Relaxed structures from a DFT study of interstitial H near the interface of pseudomorphic Si0.5Ge0.5 on Si(001)

They can include metastable forms and reference structures, such as a clean host or a free molecule. Learned potentials proposed many of the starting structures, and made any amorphous part.

A periodic cell (Ge60HSi180, net moment 1 μB), relaxed in r2SCAN:
241
Lattice="12.174 0 0 0 12.174 0 0 0 33.1968" pbc="T T T"
Ge 7.908 0.592 0.702
Si 11.589 1.814 0.687
Si 3.043 3.018 0.743
Si 6.673 4.261 0.685
Ge 10.343 5.467 0.678
Ge 1.832 6.667 0.727
Si 5.463 7.961 0.699
Ge 9.116 9.158 0.712
Ge 0.627 10.307 0.71
Si 4.267 11.568 0.737
Ge 0.025 0.016 2.12
Si 3.652 1.203 2.122
Ge 7.249 2.448 2.119
Ge 10.995 3.624 2.108
Si 2.413 4.813 2.122
Ge 6.073 6.105 2.063
Ge 9.783 7.312 2.137
Si 1.227 8.493 2.132
Si 4.892 9.758 2.106
Si 8.48 10.958 2.134
Si 1.862 0.608 3.522
Si 5.444 1.786 3.526
Ge 9.127 3.037 3.527
Si 0.625 4.252 3.527
Ge 4.229 5.471 3.508
Ge 7.897 6.726 3.532
Si 11.633 7.874 3.522
Ge 3.055 9.144 3.515
Si 6.683 10.359 3.517
Ge 10.319 11.55 3.513
Ge 1.222 2.422 4.947
Ge 4.862 3.614 4.948
Si 0.022 6.06 4.892
Si 3.647 7.301 4.906
Si 7.288 8.56 4.901
Ge 10.991 9.693 4.909
Si 2.465 10.996 4.91
Si 6.08 12.164 4.907
Ge 9.726 1.205 4.991
Ge 8.494 4.868 4.965
Si 7.854 0.608 6.326
Ge 10.39 5.473 6.346
Ge 1.843 6.654 6.312
Ge 5.475 7.903 6.288
Ge 9.124 9.084 6.328
Ge 0.643 10.407 6.334
Si 4.265 11.586 6.283
Si 11.575 1.808 6.376
Si 3.036 3.049 6.366
Si 6.687 4.214 6.354
Ge 3.657 1.207 7.743
Si 7.269 2.406 7.712
Si 10.984 3.622 7.72
Si 2.462 4.844 7.745
Ge 6.087 6.053 7.744
Ge 1.204 8.513 7.74
Ge 4.851 9.767 7.708
Ge 8.552 10.982 7.724
Si 0.005 0.025 7.78
Si 9.724 7.271 7.762
Si 5.492 1.851 9.133
Ge 9.128 3.012 9.079
Ge 0.621 4.235 9.144
Si 4.252 5.445 9.136
Si 7.92 6.691 9.12
Ge 6.702 10.367 9.147
Si 10.382 11.542 9.142
Si 1.819 0.601 9.151
Ge 11.532 7.894 9.186
Ge 3.031 9.138 9.185
Si 1.252 2.405 10.541
Si 4.853 3.641 10.501
Ge 8.511 4.868 10.513
Si 2.408 10.986 10.539
Ge 6.107 0.056 10.574
Ge 9.739 1.179 10.551
Si 0.045 6.061 10.571
Ge 3.66 7.242 10.591
Ge 7.317 8.497 10.558
Si 10.918 9.745 10.555
Si 3.066 3.021 11.877
Ge 10.367 5.488 11.938
Ge 0.592 10.347 11.936
Si 7.934 0.617 12.004
Ge 11.608 1.798 11.967
Ge 6.665 4.217 11.951
Si 1.835 6.592 11.983
Si 5.496 7.883 11.96
Si 9.125 9.18 11.957
Ge 4.218 11.595 11.953
Si 3.642 1.269 13.327
Ge 1.23 8.456 13.343
Ge 4.891 9.721 13.335
Si 7.329 2.419 13.374
Ge 10.942 3.651 13.401
Ge 6.076 6.088 13.4
Ge 9.699 7.34 13.361
Si 8.558 10.98 13.353
Si 12.161 12.142 13.386
Si 2.487 4.705 13.48
H 2.912 3.397 14.336
Ge 1.822 0.643 14.733
Ge 5.468 1.848 14.764
Si 9.091 3.063 14.778
Si 0.574 4.289 14.793
Si 4.261 5.504 14.824
Si 7.916 6.67 14.789
Ge 11.54 7.96 14.802
Ge 3.063 9.094 14.79
Ge 6.73 10.386 14.765
Si 10.352 11.564 14.755
Si 6.074 0.017 16.184
Ge 9.718 1.222 16.16
Ge 1.187 2.476 16.201
Si 4.875 3.692 16.179
Si 8.513 4.868 16.168
Ge 12.164 6.095 16.209
Si 3.661 7.286 16.21
Ge 7.316 8.503 16.188
Si 10.941 9.797 16.186
Ge 2.436 10.973 16.189
Si 6.697 4.269 17.547
Si 7.881 0.606 17.559
Si 11.54 1.825 17.589
Si 3.069 3.069 17.555
Si 10.31 5.464 17.57
Si 1.846 6.704 17.583
Si 5.463 7.909 17.577
Si 9.153 9.146 17.569
Si 0.58 10.363 17.566
Si 4.283 11.579 17.569
Si 12.161 0.005 18.937
Si 3.657 1.234 18.916
Si 7.3 2.443 18.916
Si 10.938 3.653 18.937
Si 2.443 4.873 18.935
Si 6.089 6.086 18.926
Si 9.739 7.308 18.923
Si 1.211 8.534 18.92
Si 4.868 9.745 18.927
Si 8.511 10.962 18.924
Si 1.827 0.619 20.277
Si 5.478 1.837 20.284
Si 9.117 3.044 20.294
Si 0.604 4.264 20.281
Si 4.265 5.482 20.293
Si 7.911 6.705 20.285
Si 11.566 7.91 20.284
Si 3.036 9.144 20.282
Si 6.693 10.348 20.29
Si 10.334 11.569 20.291
Si 6.084 0.007 21.643
Si 1.213 2.439 21.643
Si 8.516 4.876 21.647
Si 0.001 6.088 21.646
Si 3.65 7.314 21.642
Si 10.949 9.738 21.643
Si 2.431 10.968 21.643
Si 9.731 1.22 21.653
Si 4.87 3.657 21.653
Si 7.301 8.525 21.651
Si 7.907 0.609 23.01
Si 11.562 1.829 23.005
Si 3.039 3.047 23.004
Si 6.695 4.266 23.011
Si 10.346 5.48 23.005
Si 1.826 6.7 23.004
Si 5.474 7.917 23.007
Si 9.128 9.13 23.009
Si 0.603 10.353 23.001
Si 4.258 11.571 23.003
Si 12.169 0.002 24.366
Si 3.649 1.222 24.364
Si 7.303 2.437 24.369
Si 10.955 3.655 24.367
Si 2.433 4.873 24.366
Si 6.083 6.091 24.369
Si 9.737 7.304 24.369
Si 1.213 8.526 24.362
Si 4.866 9.744 24.364
Si 8.518 10.957 24.368
Si 1.823 0.613 25.723
Si 5.475 1.827 25.724
Si 9.13 3.042 25.728
Si 0.606 4.266 25.726
Si 4.258 5.478 25.727
Si 7.912 6.694 25.729
Si 11.563 7.916 25.727
Si 3.04 9.133 25.721
Si 6.692 10.346 25.726
Si 10.344 11.567 25.728
Si 6.083 -0.001 27.083
Si 9.738 1.217 27.091
Si 1.216 2.44 27.085
Si 4.869 3.651 27.087
Si 8.52 4.866 27.09
Si 12.172 6.091 27.089
Si 3.646 7.305 27.081
Si 7.301 8.52 27.087
Si 10.952 9.741 27.089
Si 2.433 10.96 27.08
Si 7.907 0.607 28.446
Si 11.568 1.827 28.447
Si 3.044 3.045 28.446
Si 10.346 5.476 28.449
Si 1.825 6.7 28.448
Si 5.473 7.905 28.44
Si 9.124 9.131 28.449
Si 0.61 10.352 28.442
Si 4.257 11.565 28.442
Si 6.695 4.254 28.45
Si 0.011 0.003 29.807
Si 3.649 1.216 29.804
Si 7.298 2.426 29.814
Si 10.959 3.65 29.81
Si 2.439 4.873 29.807
Si 6.079 6.08 29.805
Si 9.729 7.301 29.807
Si 1.217 8.53 29.805
Si 4.866 9.733 29.794
Si 8.517 10.959 29.81
Si 1.837 0.603 31.178
Si 5.465 1.824 31.175
Si 9.131 3.034 31.165
Si 0.62 4.252 31.165
Si 4.26 5.476 31.179
Si 7.898 6.692 31.167
Si 11.56 7.916 31.154
Si 3.048 9.131 31.165
Si 6.683 10.345 31.16
Si 10.355 11.57 31.157
Si 9.766 1.218 32.527
Si 1.236 2.431 32.541
Si 4.846 3.644 32.547
Si 8.485 4.851 32.513
Si 0.006 6.088 32.495
Si 3.667 7.315 32.53
Si 7.278 8.52 32.52
Si 10.955 9.743 32.506
Si 2.472 10.954 32.537
Si 6.056 12.161 32.523

A periodic cell (Ge60HSi180, net moment 1 μB), relaxed in r2SCAN:
241
Lattice="12.174 0 0 0 12.174 0 0 0 33.1968" pbc="T T T"
Ge 7.909 0.596 0.7
Si 11.59 1.819 0.684
Si 3.045 3.024 0.739
Si 6.674 4.266 0.681
Ge 10.345 5.473 0.675
Ge 1.834 6.672 0.724
Si 5.466 7.965 0.697
Ge 9.117 9.163 0.71
Ge 0.627 10.313 0.709
Si 4.268 11.573 0.734
Ge 0.028 0.023 2.117
Si 3.656 1.21 2.117
Ge 7.254 2.455 2.114
Ge 11 3.632 2.104
Si 2.418 4.819 2.117
Ge 6.077 6.111 2.059
Ge 9.788 7.319 2.134
Si 1.231 8.499 2.129
Si 4.896 9.764 2.101
Si 8.483 10.964 2.131
Si 1.867 0.617 3.516
Si 5.449 1.795 3.519
Ge 9.132 3.047 3.521
Si 0.631 4.261 3.522
Ge 4.234 5.478 3.503
Ge 7.903 6.732 3.529
Si 11.639 7.883 3.519
Ge 3.062 9.15 3.509
Si 6.686 10.365 3.513
Ge 10.322 11.56 3.509
Si 6.088 0.002 4.899
Ge 1.232 2.432 4.94
Ge 4.87 3.623 4.942
Si 0.031 6.069 4.886
Si 3.654 7.308 4.901
Si 7.293 8.567 4.895
Ge 10.999 9.705 4.903
Si 2.476 11.006 4.901
Ge 9.734 1.219 4.985
Ge 8.504 4.877 4.962
Si 7.86 0.625 6.318
Si 6.694 4.224 6.349
Ge 10.402 5.483 6.341
Ge 1.851 6.664 6.308
Ge 5.481 7.908 6.285
Ge 9.13 9.095 6.316
Ge 0.656 10.42 6.323
Si 4.274 11.601 6.273
Si 11.585 1.82 6.367
Si 3.045 3.059 6.36
Ge 3.669 1.22 7.737
Si 7.275 2.419 7.71
Si 11.003 3.632 7.715
Si 2.473 4.854 7.74
Ge 6.093 6.058 7.744
Si 9.732 7.285 7.748
Ge 1.212 8.528 7.728
Ge 4.862 9.783 7.692
Ge 8.565 10.999 7.707
Si 0.026 0.041 7.768
Si 1.833 0.624 9.149
Si 5.497 1.869 9.135
Ge 9.144 3.02 9.065
Ge 0.639 4.244 9.147
Si 4.257 5.45 9.139
Si 7.934 6.7 9.109
Ge 6.716 10.384 9.127
Si 10.404 11.548 9.119
Ge 11.538 7.907 9.171
Ge 3.044 9.158 9.167
Ge 9.77 1.182 10.52
Si 4.851 3.648 10.519
Ge 8.533 4.877 10.499
Ge 7.336 8.518 10.532
Si 10.931 9.759 10.541
Si 2.416 11.003 10.525
Ge 6.123 0.068 10.56
Si 1.279 2.421 10.558
Si 0.047 6.081 10.55
Ge 3.673 7.271 10.565
Si 3.068 3.055 11.939
Ge 6.687 4.228 11.931
Ge 10.385 5.495 11.934
Si 5.513 7.915 11.924
Si 9.139 9.19 11.942
Ge 0.6 10.371 11.925
Ge 4.229 11.608 11.938
Si 7.974 0.612 11.965
Ge 11.621 1.809 11.957
Si 1.834 6.643 11.953
Si 3.656 1.267 13.334
Si 7.389 2.418 13.321
Si 2.449 4.849 13.344
Ge 9.711 7.349 13.347
Ge 1.231 8.488 13.326
Ge 4.897 9.733 13.327
Si 8.572 10.985 13.341
Ge 10.98 3.657 13.396
Ge 6.101 6.119 13.355
Si 12.171 12.157 13.377
Ge 1.846 0.612 14.734
Ge 5.548 1.79 14.692
Si 4.247 5.519 14.714
Si 10.364 11.56 14.746
Si 9.12 3.065 14.763
Si 0.656 4.286 14.75
Si 7.928 6.678 14.773
Ge 11.556 7.953 14.79
Ge 3.073 9.078 14.78
Ge 6.742 10.385 14.755
Si 5.189 3.776 15.904
Ge 9.7 1.209 16.148
Si 8.564 4.882 16.145
Si 6.078 0.003 16.189
Ge 1.146 2.44 16.169
Ge 0.03 6.078 16.182
Si 3.671 7.253 16.19
Ge 7.325 8.501 16.177
Si 10.945 9.786 16.178
Ge 2.436 10.943 16.194
H 3.978 3.331 16.865
Si 6.767 4.295 17.533
Si 7.875 0.595 17.558
Si 11.514 1.817 17.578
Si 10.351 5.468 17.555
Si 1.856 6.701 17.573
Si 5.466 7.9 17.557
Si 9.157 9.143 17.564
Si 0.576 10.35 17.569
Si 4.277 11.566 17.565
Si 2.733 2.942 17.839
Si 7.286 2.434 18.901
Si 10.934 3.651 18.93
Si 6.081 6.084 18.915
Si 9.746 7.301 18.912
Si 1.208 8.523 18.922
Si 4.863 9.73 18.919
Si 8.509 10.954 18.923
Si 12.157 12.173 18.93
Si 3.637 1.152 18.994
Si 2.389 4.911 19.003
Si 1.795 0.577 20.322
Si 5.476 1.835 20.291
Si 9.105 3.042 20.283
Si 0.563 4.268 20.322
Si 4.268 5.473 20.299
Si 7.91 6.696 20.273
Si 11.56 7.902 20.287
Si 3.032 9.133 20.283
Si 6.687 10.338 20.284
Si 10.331 11.564 20.288
Si 9.722 1.217 21.647
Si 8.507 4.871 21.643
Si 3.643 7.305 21.646
Si 7.296 8.514 21.645
Si 10.944 9.732 21.643
Si 6.079 12.17 21.641
Si 1.202 2.43 21.655
Si 4.86 3.648 21.66
Si 12.143 6.093 21.679
Si 2.413 10.932 21.675
Si 7.901 0.603 23.008
Si 11.549 1.824 23.012
Si 3.028 3.04 23.012
Si 6.688 4.261 23.012
Si 10.32 5.479 23.024
Si 1.816 6.693 23.011
Si 5.469 7.911 23.007
Si 9.12 9.124 23.007
Si 0.586 10.331 23.023
Si 4.251 11.563 23.007
Si 3.643 1.215 24.367
Si 7.297 2.432 24.368
Si 10.943 3.65 24.373
Si 2.424 4.867 24.369
Si 6.076 6.087 24.371
Si 9.72 7.304 24.38
Si 1.202 8.511 24.377
Si 4.863 9.738 24.365
Si 8.512 10.951 24.367
Si 12.159 12.17 24.37
Si 1.816 0.609 25.724
Si 5.47 1.824 25.725
Si 9.121 3.038 25.732
Si 0.598 4.262 25.728
Si 4.251 5.475 25.728
Si 7.898 6.694 25.737
Si 11.552 7.905 25.737
Si 3.035 9.129 25.723
Si 6.687 10.343 25.728
Si 10.336 11.561 25.731
Si 9.732 1.213 27.093
Si 1.211 2.437 27.085
Si 4.864 3.649 27.087
Si 8.513 4.864 27.092
Si 12.164 6.083 27.096
Si 3.642 7.303 27.084
Si 7.293 8.52 27.093
Si 10.947 9.737 27.092
Si 2.428 10.957 27.081
Si 6.08 12.172 27.084
Si 7.902 0.605 28.447
Si 11.563 1.825 28.447
Si 3.039 3.044 28.446
Si 1.82 6.698 28.45
Si 5.466 7.906 28.444
Si 0.606 10.351 28.442
Si 4.253 11.565 28.442
Si 6.689 4.253 28.451
Si 10.339 5.472 28.453
Si 9.12 9.13 28.452
Si 0.009 0.002 29.806
Si 3.647 1.217 29.803
Si 7.295 2.426 29.814
Si 10.956 3.648 29.811
Si 2.437 4.873 29.806
Si 6.076 6.081 29.805
Si 9.727 7.301 29.808
Si 1.215 8.531 29.805
Si 4.863 9.735 29.795
Si 8.514 10.959 29.811
Si 1.835 0.605 31.176
Si 5.463 1.826 31.174
Si 9.128 3.034 31.166
Si 0.618 4.254 31.163
Si 4.258 5.479 31.178
Si 7.896 6.694 31.166
Si 11.559 7.918 31.153
Si 3.046 9.134 31.165
Si 6.681 10.347 31.16
Si 10.353 11.572 31.156
Si 9.766 1.22 32.526
Si 1.237 2.435 32.538
Si 4.847 3.647 32.544
Si 8.486 4.854 32.511
Si 0.007 6.091 32.493
Si 3.668 7.319 32.528
Si 7.279 8.523 32.519
Si 10.956 9.746 32.505
Si 2.472 10.958 32.535
Si 6.056 12.164 32.521

A periodic cell (Ge60HSi180, charge +1), relaxed in r2SCAN:
241
Lattice="12.174 0 0 0 12.174 0 0 0 33.1968" pbc="T T T"
Ge 7.907 0.596 0.7
Si 11.587 1.819 0.686
Si 3.042 3.024 0.74
Si 6.672 4.266 0.682
Ge 10.343 5.473 0.677
Ge 1.831 6.673 0.726
Si 5.463 7.965 0.698
Ge 9.114 9.164 0.711
Ge 0.625 10.313 0.71
Si 4.265 11.573 0.735
Ge 0.021 0.022 2.118
Si 3.648 1.209 2.118
Ge 7.246 2.452 2.114
Ge 10.992 3.629 2.106
Si 2.41 4.818 2.118
Ge 6.071 6.11 2.059
Ge 9.781 7.318 2.135
Si 1.224 8.499 2.13
Si 4.889 9.763 2.103
Si 8.477 10.963 2.132
Si 1.858 0.615 3.517
Si 5.44 1.793 3.519
Ge 9.122 3.041 3.521
Si 0.621 4.259 3.523
Ge 4.225 5.477 3.501
Ge 7.895 6.73 3.527
Si 11.63 7.881 3.52
Ge 3.052 9.151 3.511
Si 6.678 10.364 3.513
Ge 10.314 11.558 3.51
Ge 1.217 2.429 4.941
Ge 4.855 3.62 4.94
Si 0.017 6.066 4.888
Si 3.64 7.307 4.898
Si 7.28 8.563 4.894
Ge 10.986 9.702 4.904
Si 2.461 11.004 4.904
Si 6.074 12.172 4.899
Ge 9.718 1.212 4.989
Ge 8.489 4.871 4.959
Si 7.843 0.617 6.321
Si 6.678 4.221 6.346
Ge 10.384 5.475 6.338
Ge 1.838 6.662 6.306
Ge 5.466 7.906 6.281
Ge 9.115 9.09 6.316
Ge 0.638 10.419 6.327
Si 4.26 11.598 6.274
Si 11.569 1.816 6.369
Si 3.03 3.057 6.358
Ge 3.65 1.217 7.736
Si 7.253 2.415 7.707
Si 10.982 3.627 7.716
Si 2.456 4.852 7.738
Ge 6.071 6.054 7.739
Si 9.71 7.275 7.743
Ge 1.198 8.525 7.726
Ge 4.846 9.777 7.691
Ge 8.54 10.987 7.712
Si 0 0.038 7.774
Si 1.813 0.619 9.147
Si 5.476 1.865 9.134
Ge 9.118 3.016 9.063
Ge 0.62 4.241 9.144
Si 4.238 5.446 9.138
Si 7.907 6.698 9.105
Ge 6.692 10.368 9.138
Si 10.371 11.546 9.125
Ge 11.519 7.895 9.159
Ge 3.03 9.154 9.165
Ge 9.722 1.181 10.53
Si 4.829 3.643 10.52
Ge 8.494 4.872 10.491
Si 0.031 6.078 10.547
Si 10.898 9.74 10.524
Si 2.399 10.999 10.522
Ge 6.101 0.063 10.56
Si 1.256 2.416 10.552
Ge 3.655 7.266 10.566
Ge 7.304 8.497 10.551
Ge 11.592 1.801 11.941
Si 3.043 3.049 11.935
Ge 6.657 4.223 11.939
Ge 10.347 5.508 11.906
Si 9.116 9.181 11.941
Ge 0.573 10.338 11.893
Ge 4.212 11.603 11.938
Si 7.927 0.618 11.994
Si 1.819 6.642 11.953
Si 5.483 7.885 11.954
Si 3.647 1.268 13.331
Si 2.444 4.848 13.341
Ge 9.685 7.342 13.349
Ge 1.214 8.486 13.327
Ge 4.882 9.728 13.325
Si 8.546 10.977 13.339
Si 12.12 12.118 13.327
Si 7.32 2.424 13.358
Ge 10.912 3.658 13.353
Ge 6.056 6.08 13.395
Ge 1.817 0.534 14.658
Si 0.587 4.341 14.683
Si 10.343 11.545 14.739
Ge 5.477 1.822 14.767
Si 9.084 3.067 14.763
Si 4.211 5.466 14.784
Si 7.904 6.67 14.777
Ge 11.538 7.95 14.786
Ge 3.061 9.083 14.778
Ge 6.727 10.374 14.755
Ge 0.853 2.349 15.911
Ge 9.675 1.202 16.133
Si 4.939 3.699 16.15
Si 8.535 4.878 16.152
Ge 0.01 6.084 16.195
Si 3.663 7.264 16.188
Ge 7.317 8.497 16.183
Si 10.936 9.783 16.177
Ge 2.433 10.944 16.206
Si 6.077 12.17 16.183
H 2.201 2.672 16.835
Si 6.736 4.288 17.546
Si 7.868 0.593 17.568
Si 11.468 1.805 17.606
Si 10.327 5.47 17.556
Si 1.857 6.709 17.57
Si 5.463 7.899 17.562
Si 9.152 9.143 17.565
Si 0.571 10.346 17.564
Si 4.29 11.568 17.566
Si 3.354 3.146 17.771
Si 7.312 2.445 18.913
Si 10.943 3.669 18.935
Si 6.1 6.093 18.927
Si 9.75 7.309 18.917
Si 1.214 8.527 18.925
Si 4.872 9.732 18.924
Si 8.52 10.956 18.927
Si 0.001 12.168 18.931
Si 3.711 1.182 18.987
Si 2.449 4.925 18.985
Si 1.826 0.62 20.292
Si 5.525 1.832 20.328
Si 9.127 3.044 20.296
Si 0.607 4.255 20.296
Si 4.295 5.499 20.324
Si 7.925 6.704 20.284
Si 11.57 7.907 20.287
Si 3.042 9.141 20.284
Si 6.7 10.34 20.289
Si 10.344 11.57 20.293
Si 8.525 4.877 21.649
Si 10.96 9.738 21.645
Si 2.437 10.962 21.649
Si 9.741 1.219 21.656
Si 1.221 2.438 21.659
Si 4.882 3.658 21.672
Si 0.005 6.088 21.653
Si 3.661 7.327 21.662
Si 7.312 8.522 21.653
Si 6.109 12.163 21.665
Si 7.926 0.605 23.025
Si 11.567 1.828 23.014
Si 3.048 3.048 23.017
Si 6.708 4.268 23.023
Si 10.352 5.479 23.011
Si 1.832 6.699 23.011
Si 5.489 7.923 23.018
Si 9.137 9.132 23.011
Si 0.609 10.351 23.007
Si 4.265 11.571 23.009
Si 0.002 0.001 24.372
Si 3.656 1.22 24.372
Si 7.313 2.436 24.376
Si 10.96 3.655 24.374
Si 2.439 4.875 24.373
Si 6.092 6.093 24.378
Si 9.745 7.305 24.372
Si 1.219 8.526 24.369
Si 4.874 9.747 24.373
Si 8.532 10.953 24.38
Si 1.829 0.614 25.728
Si 5.483 1.829 25.73
Si 9.137 3.043 25.735
Si 0.612 4.267 25.732
Si 4.265 5.479 25.733
Si 7.92 6.698 25.734
Si 11.569 7.917 25.732
Si 3.046 9.134 25.726
Si 6.7 10.35 25.733
Si 10.354 11.566 25.738
Si 6.089 0.002 27.089
Si 9.744 1.218 27.097
Si 1.221 2.441 27.089
Si 4.874 3.652 27.091
Si 8.525 4.869 27.094
Si 0.002 6.092 27.094
Si 3.651 7.307 27.086
Si 7.306 8.522 27.092
Si 10.959 9.741 27.096
Si 2.438 10.961 27.084
Si 3.048 3.047 28.449
Si 5.477 7.908 28.443
Si 0.615 10.354 28.447
Si 4.261 11.567 28.445
Si 7.912 0.61 28.45
Si 11.573 1.829 28.451
Si 6.699 4.257 28.453
Si 10.35 5.479 28.453
Si 1.828 6.702 28.451
Si 9.129 9.134 28.453
Si 0.013 0.005 29.809
Si 3.652 1.219 29.806
Si 7.301 2.429 29.816
Si 10.962 3.652 29.812
Si 2.441 4.875 29.808
Si 6.081 6.083 29.807
Si 9.731 7.304 29.81
Si 1.22 8.532 29.808
Si 4.869 9.735 29.796
Si 8.52 10.962 29.812
Si 1.838 0.607 31.179
Si 5.466 1.828 31.175
Si 9.132 3.038 31.166
Si 0.621 4.256 31.166
Si 4.261 5.48 31.179
Si 7.9 6.696 31.168
Si 11.562 7.92 31.156
Si 3.05 9.134 31.166
Si 6.684 10.349 31.16
Si 10.356 11.574 31.158
Si 9.766 1.222 32.527
Si 1.236 2.435 32.54
Si 4.846 3.648 32.545
Si 8.486 4.855 32.513
Si 0.006 6.092 32.495
Si 3.668 7.319 32.53
Si 7.278 8.524 32.521
Si 10.955 9.747 32.507
Si 2.471 10.958 32.537
Si 6.055 12.164 32.522
